Relaxed structures from a DFT study of Al on Zr's site in HfZrO4 (P21)

They can include metastable forms and reference structures, such as a clean host or a free molecule. Learned potentials proposed many of the starting structures, and made any amorphous part.

A periodic cell (AlHf16O64Zr15, charge -1), relaxed in r2SCAN:
96
Lattice="-0.0046 0 10.5321 10.0993 0 5.2652 -0.0023 10.1551 5.266" pbc="T T T"
O 2.185 0.74 1.906
Al 1.312 2.393 2.31
O 2.729 3.2 3.322
O 5.23 1.254 3.828
O 0.259 1.427 3.752
O 0.177 6.395 3.844
O 0.001 3.963 4.26
O 2.875 0.699 4.558
O 7.894 0.757 4.552
O 2.833 5.818 4.572
Hf 3.801 2.52 5.048
Hf 1.178 0.038 5.4
Hf 6.22 -0.001 5.424
Hf 1.156 5.087 5.453
O 2.191 3.29 5.986
O 7.28 3.318 5.979
O 2.214 8.365 5.965
O 4.847 1.272 6.435
O 9.956 1.265 6.435
O 4.848 6.348 6.453
O 4.861 3.812 6.678
O 2.165 0.719 7.171
O 7.234 0.736 7.155
O 2.151 5.801 7.213
O 7.198 5.774 7.189
Zr 6.218 2.551 7.723
Zr 1.171 7.629 7.735
Zr 6.248 7.598 7.737
Zr 1.188 2.545 7.76
Zr 3.87 0.005 8.045
Zr 8.973 0.081 8.038
Zr 3.865 10.144 8.035
Zr 8.951 5.038 8.073
Zr 3.851 5.081 8.07
O 7.889 3.242 8.621
O 2.878 3.256 8.634
O 2.89 8.307 8.6
O 7.934 8.363 8.601
O 0.174 1.282 9.114
O 5.247 1.257 9.107
O 5.202 6.343 9.115
O 0.168 6.372 9.126
O 0.198 8.945 9.313
O 5.24 8.872 9.339
O 0.158 3.819 9.417
O 5.228 3.807 9.351
O 2.853 0.745 9.807
O 7.942 0.726 9.808
O 7.852 5.884 9.815
O 2.833 5.795 9.86
Hf 8.919 7.626 10.348
Hf 3.876 2.53 10.381
Hf 8.931 2.554 10.362
Hf 3.864 7.605 10.369
Hf 1.19 -0.001 10.691
Hf 6.223 5.085 10.697
Hf 1.182 5.023 10.774
O 7.263 3.306 11.246
O 2.195 8.384 11.216
O 7.248 8.366 11.23
O 2.214 3.23 11.275
O 4.878 1.256 11.702
O 9.917 1.279 11.704
O 4.853 6.338 11.719
O 9.887 6.357 11.725
O 4.873 8.88 11.94
O 9.924 8.897 11.926
O 4.869 3.794 11.954
O 9.936 3.808 12.05
O 7.229 0.726 12.422
O 2.165 5.834 12.46
O 7.209 5.787 12.455
Zr 6.239 2.543 13.001
Zr 1.167 7.643 12.987
Zr 6.243 7.611 13.006
Zr 8.919 0.021 13.318
Zr 3.799 5.02 13.331
Zr 8.905 5.088 13.357
O 7.911 3.262 13.911
O 2.875 8.339 13.872
O 7.947 8.346 13.867
O 5.198 6.323 14.373
O 5.176 3.786 14.61
O 0.188 8.912 14.585
O 5.244 8.875 14.595
O 7.864 5.851 15.097
Hf 3.872 7.604 15.613
Hf 8.93 7.632 15.609
Hf 8.934 2.53 15.677
Hf 6.246 10.144 15.945
Hf 6.202 5.075 15.968
O 7.255 8.355 16.495
O 9.886 6.321 16.986
O 4.884 8.877 17.197
O 9.907 8.893 17.178
O 10.047 3.732 17.368

A periodic cell (AlHf16O64Zr15, charge +1), relaxed in r2SCAN:
96
Lattice="-0.0046 0 10.5321 10.0993 0 5.2652 -0.0023 10.1551 5.266" pbc="T T T"
O 2.109 0.723 1.912
Al 0.948 2.21 2.304
Zr 3.839 0.011 2.782
O 0.193 1.381 3.759
O 5.238 1.262 3.883
O 0.191 6.387 3.855
O 0.076 3.911 4.212
O 2.832 0.843 4.511
O 2.832 5.792 4.5
O 7.915 0.749 4.562
Hf 3.935 2.447 5.246
Hf 1.187 0.043 5.402
Hf 1.163 5.098 5.439
O 2.236 3.302 5.901
O 7.228 3.268 5.956
O 2.213 8.348 5.969
O 9.913 1.25 6.434
O 4.899 1.228 6.5
O 4.846 6.316 6.459
O 4.867 3.768 6.733
O 7.228 0.701 7.184
O 2.226 0.78 7.153
O 7.195 5.745 7.189
O 2.169 5.805 7.197
Zr 1.176 7.631 7.74
Zr 6.278 2.538 7.758
Zr 1.194 2.552 7.752
Zr 6.243 7.589 7.755
Zr 8.919 0.007 8.064
Zr 8.968 5.038 8.083
Zr 3.851 5.09 8.097
O 7.943 3.234 8.615
O 2.868 8.358 8.627
O 7.925 8.359 8.62
O 2.841 3.287 8.758
O 0.184 1.292 9.104
O 5.256 1.257 9.148
O 5.203 6.34 9.138
O 0.175 6.367 9.158
O 5.278 3.799 9.343
O 0.193 8.931 9.336
O 5.223 8.88 9.35
O 0.189 3.819 9.411
O 7.925 0.718 9.838
O 2.858 0.766 9.829
O 2.812 5.84 9.84
O 7.884 5.854 9.81
Hf 4.001 2.501 10.345
Hf 8.942 2.554 10.376
Hf 3.854 7.627 10.373
Hf 8.937 7.617 10.353
Hf 1.119 5.128 10.742
Hf 6.256 5.084 10.705
Hf 6.261 10.114 10.69
O 7.262 8.348 11.243
O 2.219 8.454 11.241
O 7.269 3.295 11.251
O 2.347 3.341 11.441
O 4.865 1.25 11.749
O 9.943 1.28 11.704
O 4.857 6.349 11.735
O 9.89 6.351 11.744
O 4.892 3.809 11.942
O 9.924 8.88 11.933
O 9.949 3.804 12.033
O 4.882 8.871 11.957
O 2.181 5.92 12.392
O 7.224 0.742 12.452
O 7.21 5.791 12.459
Zr 6.227 2.541 13.018
O 2.453 3.312 12.965
Zr 6.249 7.623 13.016
Zr 1.17 7.662 12.999
Zr 3.86 5.164 13.249
Zr 8.919 0.014 13.323
Zr 3.871 10.129 13.348
Zr 8.908 5.098 13.352
O 7.882 3.294 13.923
O 2.879 8.345 13.897
O 7.948 8.325 13.891
O 5.233 6.332 14.384
O 4.977 3.784 14.597
O 0.187 8.909 14.588
O 5.244 8.872 14.623
O 7.873 5.831 15.113
Hf 8.922 2.543 15.643
Hf 3.88 7.59 15.638
Hf 8.919 7.636 15.635
Hf 6.206 5.057 15.98
Hf 1.197 10.13 15.955
Hf 6.253 10.123 15.99
O 7.253 8.353 16.522
O 9.873 6.338 17.011
O 4.87 8.863 17.223
O 9.914 8.9 17.19
O 10.01 3.709 17.285

A periodic cell (AlHf16O64Zr15, atomic moments summing to 0.9 μB), relaxed in r2SCAN:
96
Lattice="-0.0046 0 10.5321 10.0993 0 5.2652 -0.0023 10.1551 5.266" pbc="T T T"
O 2.159 0.727 1.921
Al 1.157 2.314 2.258
O 2.567 3.213 3.232
O 0.239 1.424 3.73
O 5.226 1.264 3.827
O 0.186 6.396 3.852
O 0.005 3.957 4.256
O 2.843 5.808 4.545
O 2.881 0.715 4.555
O 7.903 0.754 4.551
Hf 3.878 2.477 5.104
Hf 1.187 0.04 5.394
Hf 1.154 5.105 5.441
O 2.211 3.283 5.883
O 7.262 3.307 5.97
O 2.214 8.357 5.969
O 4.868 1.264 6.44
O 9.965 1.275 6.427
O 4.847 6.337 6.458
O 4.858 3.793 6.691
O 2.183 0.734 7.164
O 7.238 0.736 7.158
O 2.153 5.793 7.204
O 7.196 5.768 7.19
Zr 6.234 2.55 7.737
Zr 1.17 7.628 7.739
Zr 6.249 7.594 7.743
Zr 1.183 2.538 7.75
Zr 8.962 0.067 8.044
Zr 3.855 10.143 8.033
Zr 8.957 5.04 8.077
Zr 3.85 5.085 8.081
O 7.899 3.248 8.618
O 2.86 3.259 8.65
O 2.892 8.304 8.602
O 7.936 8.366 8.604
O 0.175 1.285 9.097
O 5.237 1.261 9.111
O 5.203 6.343 9.126
O 0.18 6.362 9.144
O 0.203 8.943 9.314
O 5.239 8.877 9.339
O 0.174 3.809 9.43
O 5.234 3.803 9.357
O 2.853 0.745 9.813
O 7.936 0.729 9.809
O 7.857 5.883 9.815
O 2.833 5.79 9.865
Hf 8.927 7.629 10.346
Hf 3.901 2.519 10.374
Hf 8.933 2.554 10.356
Hf 3.862 7.611 10.366
Hf 6.233 5.087 10.7
Hf 6.237 10.137 10.686
Hf 1.169 5.039 10.784
O 7.261 3.309 11.247
O 2.203 8.396 11.224
O 7.256 8.365 11.234
O 2.233 3.201 11.363
O 4.877 1.253 11.704
O 9.93 1.283 11.689
O 4.855 6.346 11.734
O 9.887 6.361 11.734
O 4.881 8.882 11.945
O 9.925 8.899 11.923
O 4.847 3.796 11.966
O 9.958 3.815 12.051
O 7.23 0.739 12.428
O 2.175 5.85 12.45
O 7.208 5.791 12.46
Zr 6.236 2.547 12.996
Zr 6.259 7.628 13.01
Zr 1.169 7.65 12.991
Zr 8.92 0.018 13.308
Zr 3.846 5.117 13.306
Zr 3.867 10.148 13.319
Zr 8.909 5.093 13.36
O 7.907 3.274 13.906
O 2.884 8.337 13.879
O 7.956 8.346 13.874
O 5.216 6.34 14.38
O 5.114 3.795 14.6
O 0.194 8.914 14.58
O 5.248 8.878 14.604
O 7.867 5.85 15.101
Hf 3.881 7.606 15.627
Hf 8.933 7.632 15.617
Hf 8.924 2.532 15.658
Hf 6.205 5.07 15.976
Hf 1.194 10.143 15.954
Hf 6.252 10.14 15.956
O 7.262 8.361 16.504
O 9.891 6.324 16.995
O 4.884 8.871 17.203
O 9.916 8.896 17.178
O 10.031 3.726 17.358

A periodic cell (AlHf32O128Zr31, charge -1), relaxed in r2SCAN:
192
Lattice="10.1016 -10.1551 -0.0009 -10.1016 -10.1551 0.0009 -10.097 0 -10.5312" pbc="T T T"
Hf -13.965 -10.162 -10.365
Hf -3.868 -10.158 -10.354
Hf -19.011 -10.147 -10.367
Hf -8.923 -10.149 -10.36
Hf -13.987 -5.073 -10.35
Hf -8.911 -15.294 -10.292
Hf -13.965 -15.222 -10.34
Hf -8.925 -5.068 -10.349
O -7.887 -17.089 -9.791
O -12.94 -11.961 -9.833
O -2.853 -11.957 -9.83
O -7.892 -11.933 -9.833
O -12.949 -6.87 -9.818
O -7.89 -6.867 -9.817
O -2.806 -6.846 -9.813
O -7.885 -1.786 -9.822
O -0.136 -8.879 -9.356
O -10.3 -13.995 -9.337
O -5.248 -13.969 -9.33
O -15.329 -8.89 -9.347
O -10.29 -8.877 -9.328
O -5.24 -8.886 -9.333
O -10.296 -3.794 -9.324
O -5.245 -3.805 -9.329
O -5.232 -16.51 -9.113
O -15.316 -11.429 -9.126
O -10.285 -11.424 -9.131
O -5.224 -11.424 -9.114
O -0.175 -11.407 -9.13
O -10.281 -6.336 -9.101
O -5.222 -6.345 -9.121
O -10.137 -16.576 -8.965
O -7.923 -19.562 -8.617
O -12.985 -14.53 -8.595
O -7.929 -14.478 -8.607
O -2.894 -14.526 -8.602
O -12.983 -9.439 -8.616
O -7.94 -9.441 -8.605
O -2.864 -9.425 -8.623
O -7.948 -4.363 -8.595
Al -8.791 -17.915 -8.227
Zr -13.948 -12.702 -8.054
Zr -8.923 -12.672 -8.063
Zr -13.971 -7.613 -8.058
Zr -8.915 -7.599 -8.055
Zr -3.86 -7.604 -8.059
Zr -8.92 -2.514 -8.065
Zr -3.86 -12.693 -8.045
Zr -16.342 -10.152 -7.755
Zr -11.233 -15.274 -7.716
Zr -6.304 -15.287 -7.725
Zr -11.282 -10.133 -7.727
Zr -6.229 -10.147 -7.729
Zr -1.116 -10.06 -7.747
Zr -11.289 -5.051 -7.72
Zr -6.234 -5.065 -7.728
O -7.38 -17.109 -7.212
O -12.261 -11.951 -7.185
O -7.218 -11.97 -7.181
O -2.146 -11.965 -7.198
O -12.275 -6.887 -7.174
O -7.207 -6.905 -7.181
O -2.195 -6.91 -7.172
O -7.207 -1.835 -7.194
O 0.265 -8.721 -6.775
O -4.895 -13.982 -6.677
O -9.92 -13.912 -6.678
O -14.982 -8.891 -6.691
O -9.923 -8.862 -6.664
O -4.856 -8.884 -6.669
O -9.923 -3.774 -6.663
O -4.888 -3.802 -6.671
O -4.922 -16.522 -6.46
O -14.952 -11.426 -6.457
O -9.907 -11.392 -6.462
O -4.85 -11.424 -6.458
O 0.203 -11.357 -6.48
O -4.864 -6.337 -6.45
O -9.915 -6.323 -6.449
O 0.015 -6.192 -6.275
O -7.267 -14.49 -5.956
O -2.219 -14.468 -5.965
O 2.88 -9.459 -5.96
O -12.314 -9.391 -5.968
O -7.249 -9.403 -5.966
O -2.154 -9.422 -5.98
O -7.26 -4.331 -5.961
O -2.236 -4.275 -5.97
Hf -6.305 -17.784 -5.48
Hf -1.172 -12.66 -5.452
Hf -11.281 -12.684 -5.441
Hf -6.227 -12.697 -5.442
Hf -11.28 -7.603 -5.428
Hf -6.222 -7.607 -5.424
Hf -1.157 -7.593 -5.43
Hf -6.229 -2.527 -5.432
Hf -8.944 -15.221 -5.069
Hf -3.902 -15.233 -5.103
Hf -13.994 -10.14 -5.098
Hf -8.925 -10.144 -5.091
Hf -3.853 -10.146 -5.107
Hf 1.179 -10.114 -5.118
Hf -8.932 -5.061 -5.084
Hf -3.87 -5.062 -5.094
O -2.856 -17.018 -4.567
O -7.895 -11.943 -4.56
O -2.844 -11.943 -4.564
O 2.192 -11.943 -4.573
O -7.901 -6.866 -4.56
O -2.846 -1.775 -4.554
O 2.188 -6.866 -4.54
O -2.84 -6.846 -4.548
O -5.245 -13.948 -4.067
O -0.205 -13.947 -4.07
O -10.298 -8.871 -4.068
O -5.232 -8.878 -4.074
O -0.179 -8.869 -4.083
O 4.841 -8.864 -4.08
O -5.248 -3.794 -4.065
O -0.208 -3.791 -4.056
O -5.239 -16.486 -3.856
O -10.277 -11.408 -3.856
O -5.218 -11.414 -3.864
O -0.181 -11.406 -3.875
O 4.866 -11.411 -3.859
O -0.178 -16.49 -3.844
O -5.238 -6.339 -3.847
O -0.163 -6.341 -3.753
O -2.879 -9.434 -3.356
O -2.9 -19.591 -3.343
O -7.939 -14.504 -3.312
O -2.902 -14.53 -3.346
O 2.154 -14.517 -3.338
O -7.937 -9.43 -3.344
O 2.16 -9.445 -3.345
O -2.899 -4.358 -3.329
Zr -3.877 -17.75 -2.798
Zr -8.919 -12.675 -2.79
Zr -3.861 -12.686 -2.798
Zr 1.175 -12.678 -2.798
Zr -8.92 -7.601 -2.787
Zr -3.866 -7.596 -2.796
Zr 1.19 -7.605 -2.768
Zr -3.871 -2.52 -2.796
Zr -6.232 -15.217 -2.462
Zr -1.193 -15.225 -2.454
Zr -11.292 -10.139 -2.469
Zr -6.224 -10.144 -2.475
Zr -1.178 -10.142 -2.475
Zr 3.866 -10.141 -2.47
Zr -6.241 -5.063 -2.453
Zr -1.19 -5.06 -2.447
O -2.159 -17.071 -1.914
O -7.205 -11.979 -1.917
O -2.15 -11.983 -1.926
O 2.893 -11.993 -1.921
O -7.222 -6.9 -1.906
O -2.169 -6.9 -1.899
O 2.896 -6.893 -1.904
O -2.16 -1.825 -1.917
O -4.871 -13.954 -1.399
O 0.178 -13.963 -1.406
O -9.92 -8.881 -1.415
O -4.861 -8.886 -1.416
O 0.174 -8.882 -1.401
O 5.23 -8.879 -1.403
O -4.877 -3.801 -1.402
O 0.179 -3.798 -1.39
O -4.849 -16.492 -1.183
O -9.907 -11.416 -1.196
O -4.85 -11.42 -1.202
O 0.198 -11.416 -1.201
O 5.239 -11.418 -1.19
O -4.864 -6.341 -1.188
O 0.188 -6.342 -1.152
O 0.173 -16.498 -1.144
O -2.211 -14.482 -0.704
O 2.843 -14.516 -0.675
O -7.24 -9.416 -0.712
O -2.2 -9.415 -0.703
O 2.84 -9.399 -0.703
O 7.907 -9.414 -0.693
O -2.212 -4.325 -0.681
O 2.85 -4.329 -0.681
Hf -6.217 -12.688 -0.166
Hf -1.162 -12.704 -0.17
Hf 3.872 -12.703 -0.156
Hf -6.229 -7.622 -0.156
Hf -1.183 -7.612 -0.156
Hf 3.882 -7.607 -0.163
Hf -1.177 -2.526 -0.161
Hf -1.154 -17.783 -0.131

A periodic cell (AlHf32O128Zr31, charge +1), relaxed in r2SCAN:
192
Lattice="10.1016 -10.1551 -0.0009 -10.1016 -10.1551 0.0009 -10.097 0 -10.5312" pbc="T T T"
Hf -18.999 -10.178 -10.387
Hf -13.952 -10.178 -10.354
Hf -3.879 -10.151 -10.366
Hf -8.927 -10.138 -10.372
Hf -13.948 -5.071 -10.365
Hf -8.928 -5.068 -10.36
Hf -13.97 -15.22 -10.343
Hf -8.974 -15.185 -10.337
O -12.949 -11.952 -9.83
O -7.901 -11.901 -9.84
O -2.843 -11.943 -9.831
O -12.947 -6.878 -9.834
O -7.893 -6.861 -9.829
O -2.824 -6.848 -9.825
O -7.882 -1.791 -9.829
O -7.741 -16.978 -9.615
O -0.195 -8.905 -9.366
O -10.324 -13.981 -9.341
O -5.243 -13.953 -9.337
O -15.341 -8.893 -9.325
O -10.29 -8.874 -9.346
O -5.256 -8.876 -9.343
O -10.298 -3.8 -9.331
O -5.248 -3.802 -9.335
O -10.17 -16.601 -9.06
O -5.203 -16.491 -9.14
O -15.326 -11.424 -9.12
O -10.295 -11.42 -9.142
O -5.229 -11.419 -9.123
O -0.18 -11.426 -9.139
O -10.29 -6.338 -9.105
O -5.234 -6.338 -9.12
O -7.921 -14.4 -8.68
O -8.001 -19.581 -8.628
O -12.992 -14.523 -8.604
O -2.889 -14.51 -8.621
O -12.987 -9.421 -8.613
O -7.947 -9.432 -8.612
O -2.903 -9.441 -8.62
O -7.949 -4.352 -8.606
Al -9.16 -18.095 -8.243
O -7.647 -17.002 -8.109
Zr -3.852 -12.668 -8.066
Zr -8.924 -12.649 -8.065
Zr -13.976 -7.617 -8.059
Zr -8.918 -7.596 -8.063
Zr -3.882 -7.6 -8.062
Zr -8.926 -2.516 -8.067
Zr -13.964 -12.699 -8.048
Zr -6.235 -15.139 -7.829
Zr -16.376 -10.138 -7.758
Zr -11.25 -15.278 -7.733
Zr -11.278 -10.131 -7.737
Zr -6.238 -10.138 -7.739
Zr -1.199 -10.138 -7.749
Zr -6.249 -5.062 -7.729
Zr -11.291 -5.047 -7.722
O -7.208 -11.971 -7.192
O -2.152 -11.98 -7.189
O -12.275 -11.938 -7.183
O -7.228 -6.888 -7.163
O -2.193 -6.911 -7.19
O -12.333 -6.85 -7.153
O -7.232 -1.793 -7.177
O 0.183 -8.766 -6.791
O -4.862 -13.974 -6.699
O -9.927 -13.922 -6.697
O -14.977 -8.882 -6.658
O -9.933 -8.856 -6.673
O -4.87 -8.88 -6.671
O -9.932 -3.777 -6.664
O -4.895 -3.798 -6.671
O -5.128 -16.52 -6.483
O -14.975 -11.417 -6.456
O -9.906 -11.39 -6.473
O -4.856 -11.427 -6.464
O 0.187 -11.371 -6.472
O -4.87 -6.336 -6.452
O -9.931 -6.325 -6.445
O 0.061 -6.236 -6.35
O -7.273 -14.503 -6.053
O -2.225 -14.472 -5.962
O -12.3 -9.393 -5.973
O -7.26 -9.397 -5.97
O -2.182 -9.427 -5.981
O 2.834 -9.33 -6.023
O -7.276 -4.31 -5.965
O -2.23 -4.291 -5.987
Hf -11.273 -12.691 -5.456
Hf -6.23 -12.703 -5.451
Hf -1.163 -7.595 -5.453
Hf -1.173 -12.673 -5.438
Hf -11.281 -7.606 -5.426
Hf -6.226 -7.608 -5.424
Hf -6.227 -2.528 -5.428
Hf -6.167 -17.864 -5.296
Hf -3.898 -15.256 -5.115
Hf -8.94 -15.211 -5.122
Hf -13.942 -10.187 -5.101
Hf -3.869 -10.155 -5.107
Hf -8.927 -10.143 -5.095
Hf 1.185 -10.124 -5.132
Hf -8.933 -5.065 -5.085
Hf -3.876 -5.058 -5.101
O 2.226 -6.856 -4.708
O -2.887 -17.044 -4.586
O -7.892 -11.946 -4.574
O -2.844 -11.943 -4.563
O 2.21 -11.901 -4.562
O -2.837 -6.843 -4.566
O -2.841 -1.798 -4.56
O -7.888 -6.849 -4.515
O -5.247 -13.981 -4.098
O -0.202 -13.944 -4.061
O -10.288 -8.865 -4.067
O -5.237 -8.886 -4.071
O -0.163 -8.876 -4.118
O -5.252 -3.802 -4.065
O -0.205 -3.796 -4.074
O 4.898 -8.914 -4.033
O -10.272 -11.412 -3.866
O -5.23 -11.434 -3.869
O -0.175 -11.406 -3.874
O 4.88 -11.428 -3.85
O -5.213 -16.526 -3.824
O -0.187 -16.492 -3.839
O -5.25 -6.348 -3.846
O -0.137 -6.343 -3.807
O -7.927 -14.51 -3.364
O -2.908 -14.543 -3.369
O -2.878 -9.428 -3.365
O 2.215 -9.394 -3.402
O -2.868 -19.598 -3.347
O 2.156 -14.5 -3.343
O -7.93 -9.426 -3.341
O -2.895 -4.371 -3.338
Zr -3.835 -17.771 -2.758
Zr -8.918 -12.687 -2.807
Zr -3.866 -12.693 -2.812
Zr 1.176 -12.668 -2.806
Zr -8.924 -7.605 -2.784
Zr -3.841 -7.588 -2.83
Zr 1.191 -7.606 -2.805
Zr -3.866 -2.541 -2.788
Zr -6.236 -15.216 -2.468
Zr -1.193 -15.203 -2.465
Zr -11.277 -10.151 -2.466
Zr -6.228 -10.159 -2.481
Zr 3.869 -10.16 -2.453
Zr -1.184 -10.142 -2.487
Zr -6.248 -5.059 -2.454
Zr -1.171 -5.069 -2.471
O 2.895 -6.895 -1.953
O -2.136 -17.048 -1.928
O -7.214 -11.971 -1.921
O -2.158 -11.987 -1.934
O 2.883 -11.975 -1.919
O -2.148 -6.909 -1.924
O -2.165 -1.82 -1.917
O -7.262 -6.874 -1.774
O -4.875 -13.955 -1.415
O 0.181 -13.949 -1.392
O -9.914 -8.884 -1.406
O -4.847 -8.877 -1.406
O 0.18 -8.871 -1.444
O 5.229 -8.888 -1.402
O -4.888 -3.809 -1.398
O 0.185 -3.803 -1.409
O -4.849 -16.498 -1.181
O 0.207 -16.492 -1.152
O -9.907 -11.428 -1.207
O -4.851 -11.416 -1.204
O 0.192 -11.408 -1.212
O 5.231 -11.428 -1.187
O -4.821 -6.342 -1.222
O 0.196 -6.341 -1.173
O -2.215 -14.473 -0.719
O 2.823 -14.482 -0.698
O -7.231 -9.396 -0.703
O -2.191 -9.428 -0.705
O 2.831 -9.39 -0.724
O 7.889 -9.39 -0.709
O -2.198 -4.328 -0.706
O 2.846 -4.331 -0.705
Hf -1.175 -17.763 -0.161
Hf -6.213 -12.692 -0.171
Hf -1.182 -12.676 -0.18
Hf 3.85 -12.687 -0.165
Hf -6.099 -7.649 -0.213
Hf -1.176 -7.61 -0.173
Hf 3.874 -7.604 -0.173
Hf -1.171 -2.533 -0.172

A periodic cell (AlHf32O128Zr31, atomic moments summing to 0.9 μB), relaxed in r2SCAN:
192
Lattice="10.1016 -10.1551 -0.0009 -10.1016 -10.1551 0.0009 -10.097 0 -10.5312" pbc="T T T"
Hf -19.004 -10.168 -10.38
Hf -13.961 -10.167 -10.367
Hf -3.871 -10.156 -10.361
Hf -8.924 -10.148 -10.364
Hf -13.977 -5.074 -10.356
Hf -8.926 -5.07 -10.354
Hf -8.927 -15.274 -10.29
Hf -13.969 -15.225 -10.346
O -12.94 -11.96 -9.835
O -2.85 -11.955 -9.833
O -7.894 -11.93 -9.836
O -12.956 -6.871 -9.825
O -7.894 -6.871 -9.832
O -2.82 -6.853 -9.823
O -7.885 -1.797 -9.83
O -7.867 -17.111 -9.712
O -10.231 -19.03 -9.363
O -10.299 -13.991 -9.336
O -5.248 -13.962 -9.323
O -15.329 -8.895 -9.344
O -10.29 -8.877 -9.339
O -5.245 -8.884 -9.342
O -10.299 -3.796 -9.328
O -5.246 -3.807 -9.333
O -5.248 -16.508 -9.104
O -15.317 -11.433 -9.13
O -10.286 -11.424 -9.137
O -5.224 -11.421 -9.121
O -0.178 -11.41 -9.139
O -10.286 -6.339 -9.106
O -5.229 -6.344 -9.126
O -10.167 -16.58 -8.992
O -7.943 -19.59 -8.611
O -12.988 -14.531 -8.601
O -7.923 -14.464 -8.622
O -2.895 -14.522 -8.606
O -12.982 -9.433 -8.619
O -7.943 -9.444 -8.609
O -2.872 -9.429 -8.628
O -7.949 -4.367 -8.6
Al -8.944 -17.991 -8.277
Zr -13.951 -12.704 -8.056
Zr -8.923 -12.663 -8.064
Zr -3.846 -12.673 -8.054
Zr -13.968 -7.614 -8.066
Zr -8.914 -7.599 -8.061
Zr -3.871 -7.602 -8.063
Zr -8.922 -2.52 -8.069
Zr -6.255 -15.191 -7.754
Zr -16.351 -10.162 -7.76
Zr -11.244 -15.273 -7.718
Zr -11.279 -10.136 -7.735
Zr -6.231 -10.143 -7.734
Zr -1.14 -10.082 -7.75
Zr -6.237 -5.067 -7.729
Zr -11.285 -5.05 -7.723
O -7.528 -17.092 -7.308
O -12.262 -11.951 -7.187
O -7.208 -11.977 -7.188
O -2.14 -11.968 -7.197
O -12.29 -6.878 -7.171
O -7.212 -6.906 -7.181
O -2.201 -6.91 -7.179
O -7.209 -1.84 -7.193
O 0.234 -8.729 -6.798
O -4.874 -13.966 -6.681
O -9.916 -13.914 -6.68
O -14.982 -8.886 -6.693
O -9.925 -8.862 -6.672
O -4.859 -8.884 -6.673
O -9.924 -3.776 -6.662
O -4.888 -3.803 -6.672
O -4.984 -16.513 -6.469
O -14.955 -11.425 -6.461
O -9.903 -11.392 -6.469
O -4.849 -11.422 -6.463
O 0.203 -11.362 -6.482
O -9.919 -6.325 -6.45
O -4.868 -6.338 -6.45
O 0.009 -6.196 -6.289
O -7.259 -14.496 -5.987
O -2.217 -14.472 -5.965
O -12.309 -9.394 -5.974
O -7.25 -9.407 -5.969
O -2.162 -9.427 -5.983
O 2.881 -9.445 -5.969
O -7.261 -4.332 -5.96
O -2.236 -4.277 -5.975
Hf -6.222 -17.832 -5.419
Hf -11.278 -12.685 -5.447
Hf -6.224 -12.691 -5.44
Hf -1.168 -12.664 -5.445
Hf -11.276 -7.605 -5.43
Hf -6.224 -7.611 -5.427
Hf -1.166 -7.597 -5.442
Hf -6.226 -2.532 -5.433
Hf -8.949 -15.205 -5.096
Hf -3.895 -15.242 -5.105
Hf -13.971 -10.163 -5.105
Hf -8.925 -10.144 -5.095
Hf -3.858 -10.148 -5.109
Hf 1.187 -10.121 -5.127
Hf -8.93 -5.067 -5.084
Hf -3.873 -5.063 -5.096
O 2.204 -6.873 -4.659
O -2.865 -17.029 -4.577
O -7.896 -11.95 -4.569
O -2.843 -11.945 -4.566
O 2.197 -11.938 -4.57
O -2.838 -6.845 -4.551
O -2.844 -1.781 -4.556
O -7.896 -6.867 -4.55
O -5.244 -13.961 -4.077
O -0.202 -13.948 -4.066
O -10.296 -8.873 -4.072
O -5.234 -8.882 -4.074
O -0.171 -8.87 -4.102
O 4.861 -8.88 -4.075
O -5.249 -3.798 -4.062
O -0.21 -3.792 -4.062
O -5.234 -16.506 -3.853
O -10.274 -11.412 -3.863
O -5.222 -11.422 -3.869
O -0.177 -11.407 -3.878
O 4.87 -11.415 -3.859
O -0.181 -16.492 -3.842
O -5.241 -6.344 -3.842
O -0.14 -6.34 -3.769
O -2.9 -14.539 -3.352
O -2.878 -9.434 -3.36
O 2.176 -9.434 -3.362
O -2.895 -19.595 -3.347
O -7.937 -14.518 -3.335
O 2.155 -14.517 -3.335
O -7.936 -9.433 -3.345
O -2.899 -4.363 -3.332
Zr -3.86 -17.754 -2.787
Zr -8.917 -12.684 -2.799
Zr -3.859 -12.691 -2.804
Zr 1.172 -12.679 -2.801
Zr -8.923 -7.607 -2.79
Zr -3.862 -7.599 -2.802
Zr 1.183 -7.614 -2.783
Zr -3.87 -2.53 -2.795
Zr -6.231 -15.217 -2.468
Zr -1.188 -15.218 -2.454
Zr 3.864 -10.155 -2.464
Zr -11.288 -10.146 -2.475
Zr -6.225 -10.149 -2.479
Zr -1.181 -10.145 -2.484
Zr -1.186 -5.066 -2.459
Zr -6.244 -5.066 -2.449
O -2.149 -17.066 -1.921
O -7.206 -11.982 -1.923
O -2.149 -11.986 -1.93
O 2.89 -11.996 -1.921
O -7.237 -6.898 -1.866
O -2.164 -6.903 -1.908
O 2.895 -6.902 -1.942
O -2.161 -1.828 -1.919
O -4.869 -13.957 -1.405
O 0.186 -13.965 -1.397
O -9.922 -8.888 -1.421
O -4.862 -8.885 -1.414
O 0.177 -8.878 -1.42
O 5.228 -8.885 -1.411
O -4.88 -3.805 -1.395
O 0.18 -3.805 -1.399
O -4.853 -16.497 -1.19
O -9.905 -11.425 -1.207
O -4.848 -11.421 -1.208
O 0.198 -11.415 -1.206
O 5.238 -11.423 -1.192
O -4.857 -6.345 -1.187
O 0.19 -6.345 -1.162
O 0.188 -16.506 -1.137
O -2.208 -14.483 -0.706
O 2.841 -14.518 -0.671
O -7.241 -9.414 -0.71
O -2.196 -9.418 -0.708
O 2.839 -9.401 -0.711
O 7.904 -9.412 -0.701
O -2.211 -4.33 -0.687
O 2.85 -4.337 -0.694
Hf -6.214 -12.695 -0.173
Hf -1.166 -12.7 -0.173
Hf 3.867 -12.698 -0.161
Hf -6.201 -7.634 -0.163
Hf -1.182 -7.611 -0.164
Hf 3.879 -7.609 -0.172
Hf -1.175 -2.53 -0.169
Hf -1.169 -17.781 -0.146
